Relaxed structures from a DFT study of the aqueous equilibrium [Cu(C2H4NO2)(H2O)4]⁺ + C2H4NO2⁻ ⇌ [Cu(C2H4NO2)2(H2O)] + 3 H2O; ligand, in any protonation state: glycinate

They can include metastable forms and fragments. Learned potentials proposed many of the starting structures.

A dissolved species (4 C, 1 Cu, 8 H, 2 N and 4 O atoms, doublet), relaxed in B3LYP-D4 in a continuum of water:
19
pbc="F F F"
Cu -0.032 0.097 -0.036
N 1.777 0.879 0.343
C 1.91 1.124 1.791
C 0.549 1.112 2.484
O -0.443 0.651 1.797
O 0.451 1.501 3.654
H 2.526 0.278 -0.008
H 1.838 1.755 -0.185
H 2.507 0.318 2.244
H 2.42 2.075 2.002
N -1.861 -0.63 -0.435
C -1.815 -1.408 -1.687
C -0.554 -1.095 -2.491
O 0.369 -0.432 -1.879
O -0.451 -1.501 -3.655
H -2.486 0.177 -0.525
H -2.219 -1.188 0.343
H -2.702 -1.232 -2.312
H -1.783 -2.482 -1.448

A dissolved species (4 C, 1 Cu, 10 H, 2 N and 5 O atoms, doublet), relaxed in B3LYP-D4 in a continuum of water:
22
pbc="F F F"
Cu -0.206 -0.06 0.018
N 0.409 -1.485 1.308
C 0.283 -2.809 0.671
C 0.16 -2.691 -0.849
O 0.276 -3.707 -1.55
O -0.097 -1.52 -1.317
H 1.386 -1.279 1.532
H -0.106 -1.446 2.19
H 1.126 -3.468 0.92
H -0.637 -3.297 1.026
N -1.087 1.278 -1.209
C -1.05 2.6 -0.561
C -0.91 2.471 0.956
O -0.551 1.319 1.403
O -1.11 3.461 1.675
H -0.636 1.299 -2.126
H -2.052 0.975 -1.364
H -0.166 3.151 -0.916
H -1.937 3.205 -0.799
O 1.959 0.807 -0.475
H 2.422 1.068 0.336
H 2.528 0.129 -0.871

A dissolved species (4 C, 1 Cu, 12 H, 2 N and 6 O atoms, doublet), relaxed in B3LYP-D4 in a continuum of water:
25
pbc="F F F"
Cu -0.302 -0.704 -0.189
N -0.422 0.727 -1.628
C 0.511 1.868 -1.559
C 1.968 1.527 -1.894
O 2.788 2.468 -1.796
O 2.259 0.349 -2.269
H -0.336 0.27 -2.541
H -1.379 1.091 -1.596
H 0.2 2.656 -2.265
H 0.475 2.302 -0.551
N -1.785 0.054 0.958
C -1.81 -0.688 2.232
C -1.197 -2.079 2.069
O -0.489 -2.27 1.011
O -1.371 -2.933 2.95
H -1.662 1.057 1.114
H -2.668 -0.06 0.454
H -2.827 -0.774 2.641
H -1.195 -0.152 2.971
O 1.002 -1.712 -1.361
O 1.364 0.266 1.165
H 1.472 -0.298 1.947
H 1.558 -0.968 -1.767
H 2.239 0.268 0.745
H 1.607 -2.265 -0.842

A dissolved species (4 C, 1 Cu, 8 H, 2 N and 4 O atoms, doublet), relaxed in B3LYP-D4 in a continuum of water:
19
pbc="F F F"
Cu -0.296 -0.071 0.255
N 0.403 1.712 -0.361
C 0.398 2.654 0.775
C -0.514 2.161 1.897
O -0.905 0.934 1.821
O -0.81 2.921 2.828
H -0.222 2.035 -1.106
H 1.334 1.634 -0.777
H 1.413 2.721 1.195
H 0.094 3.664 0.469
N 0.257 -1.176 -1.333
C 0.13 -2.606 -0.995
C -0.771 -2.81 0.223
O -1.048 -1.756 0.913
O -1.164 -3.946 0.513
H -0.37 -0.924 -2.103
H 1.204 -0.948 -1.644
H -0.254 -3.195 -1.84
H 1.12 -3.006 -0.73

A dissolved species (4 C, 1 Cu, 12 H, 2 N and 6 O atoms, doublet), relaxed in B3LYP-D4 in a continuum of water:
25
pbc="F F F"
Cu 0.182 -0.633 -0.027
N 1.852 0.397 -0.529
C 1.845 1.867 -0.41
C 1.835 2.4 1.027
O 1.922 1.58 1.994
O 1.772 3.644 1.15
H 2.018 0.153 -1.509
H 2.649 0.015 -0.01
H 0.967 2.266 -0.937
H 2.739 2.292 -0.898
N -1.308 -1.968 0.246
C -2.212 -1.897 -0.915
C -1.477 -1.372 -2.148
O -0.351 -0.786 -1.935
O -1.991 -1.495 -3.269
H -1.813 -1.808 1.12
H -0.884 -2.897 0.319
H -2.676 -2.867 -1.143
H -3.02 -1.182 -0.697
O -1.213 1.207 0.415
O 0.871 -0.763 1.878
H -2.147 0.946 0.435
H -1.045 1.583 1.293
H 1.315 0.141 2.009
H 0.166 -0.824 2.542

A dissolved species (4 C, 1 Cu, 12 H, 2 N and 6 O atoms, doublet), relaxed in B3LYP-D4 in a continuum of water:
25
pbc="F F F"
Cu 0.05 -0.561 -0.013
N 1.75 0.473 -0.407
C 1.761 1.935 -0.208
C 1.717 2.386 1.256
O 1.778 1.512 2.177
O 1.652 3.622 1.448
H 1.941 0.28 -1.393
H 2.525 0.052 0.114
H 0.906 2.377 -0.737
H 2.675 2.371 -0.645
N -1.46 -1.896 0.148
C -1.854 -2.356 -1.197
C -1.347 -1.409 -2.283
O -0.445 -0.56 -1.93
O -1.782 -1.511 -3.438
H -2.232 -1.405 0.605
H -1.214 -2.683 0.751
H -1.396 -3.337 -1.394
H -2.943 -2.472 -1.289
O -1.379 1.212 0.564
O 0.675 -0.796 1.903
H -1.332 1.938 -0.078
H -1.13 1.619 1.408
H 1.133 0.089 2.097
H -0.052 -0.88 2.541

A dissolved species with 12 outer waters (4 C, 1 Cu, 34 H, 2 N and 17 O atoms, doublet), relaxed in B3LYP-D4 in a continuum of water:
58
pbc="F F F"
Cu 0.207 0.539 0.722
N 1.17 -0.839 1.854
C 0.513 -2.143 1.657
C -0.229 -2.188 0.327
O -0.704 -3.269 -0.076
O -0.36 -1.081 -0.299
H 2.138 -0.877 1.528
H 1.196 -0.59 2.844
H 1.224 -2.981 1.701
H -0.234 -2.299 2.449
N -0.926 1.8 -0.344
C -1.174 3.017 0.441
C -0.173 3.181 1.579
O 0.598 2.175 1.824
O -0.158 4.232 2.238
H -0.435 2.017 -1.215
H -1.803 1.318 -0.591
H -1.157 3.924 -0.181
H -2.169 2.96 0.909
O 2.274 0.865 -0.579
H 2.817 1.339 0.09
H 2.643 -0.05 -0.65
O -0.02 -4.437 -2.495
H -0.74 -4.27 -3.122
H -0.321 -4.022 -1.656
O -3.378 0.186 -0.824
H -3.252 -0.76 -1.085
H -4.066 0.517 -1.42
O -0.072 1.234 4.385
H -0.376 2.084 4.774
H 0.386 1.533 3.574
O -0.124 -0.561 -2.986
H -0.289 -0.751 -2.035
H 0.243 0.354 -3.007
O -0.647 3.921 4.988
H -1.575 4.174 5.11
H -0.457 4.111 4.042
O -3.036 -2.473 -1.57
H -2.744 -2.367 -2.505
H -2.241 -2.794 -1.095
O 3.06 -1.739 -0.739
H 2.662 -2.06 -1.593
H 4.011 -1.901 -0.828
O 1.873 -2.473 -3.071
H 1.23 -1.728 -3.146
H 1.286 -3.247 -2.904
O -2.168 -1.922 -4.155
H -1.777 -2.653 -4.656
H -1.401 -1.379 -3.849
O 1.047 1.92 -2.718
H 1.627 2.266 -3.412
H 1.642 1.607 -1.99
O 3.34 2.333 1.537
H 2.401 2.354 1.828
H 3.8 1.808 2.209
O -1.849 0.253 2.424
H -1.331 0.528 3.214
H -2.003 -0.694 2.547

A dissolved species with 12 outer waters (4 C, 1 Cu, 36 H, 2 N and 18 O atoms, doublet), relaxed in B3LYP-D4 in a continuum of water:
61
pbc="F F F"
Cu -0.236 -0.398 -0.045
N 0.534 -1.643 1.347
C 0.362 -3.035 0.908
C 0.19 -3.119 -0.603
O 0.375 -4.199 -1.195
O -0.174 -2.042 -1.197
H 1.529 -1.419 1.438
H 0.116 -1.489 2.273
H 1.197 -3.679 1.22
H -0.559 -3.448 1.35
N -1.075 0.836 -1.411
C -0.865 2.235 -1.017
C -0.555 2.35 0.466
O -0.245 1.273 1.077
O -0.576 3.472 1.02
H -0.732 0.67 -2.365
H -2.074 0.615 -1.422
H 0.01 2.641 -1.547
H -1.725 2.876 -1.263
O 2.049 0.18 -0.819
H 2.253 1.141 -0.895
H 2.157 -0.213 -1.712
O -2.485 -1.085 0.846
H -3.065 -0.896 0.079
H -2.671 -0.411 1.53
O 2.104 3.659 1.915
H 2.178 2.906 2.526
H 1.142 3.715 1.733
O -3.76 -0.701 -1.625
H -3.184 -1.154 -2.293
H -4.666 -0.984 -1.821
O -0.175 0.193 -4.181
H 0.718 -0.185 -3.992
H -0.076 0.729 -4.982
O 3.376 -0.208 1.622
H 3.003 -0.089 0.722
H 2.742 0.254 2.215
O 2.15 -1.007 -3.359
H 2.961 -0.894 -3.877
H 1.893 -1.961 -3.468
O 1.406 1.049 3.22
H 0.787 1.212 2.47
H 0.927 0.371 3.739
O 2.696 2.863 -0.689
H 2.549 3.129 0.251
H 3.646 2.984 -0.835
O -1.911 -1.852 -3.307
H -1.448 -1.132 -3.786
H -1.278 -2.061 -2.582
O 1.3 -3.58 -3.707
H 0.896 -3.852 -2.845
H 0.55 -3.506 -4.316
O -1.47 3.001 3.595
H -0.699 2.761 4.133
H -1.089 3.234 2.714
O -0.504 -0.882 4.045
H -1.339 -0.413 3.804
H -0.714 -1.411 4.828
O -2.667 0.575 3.135
H -3.487 0.543 3.65
H -2.294 1.482 3.285
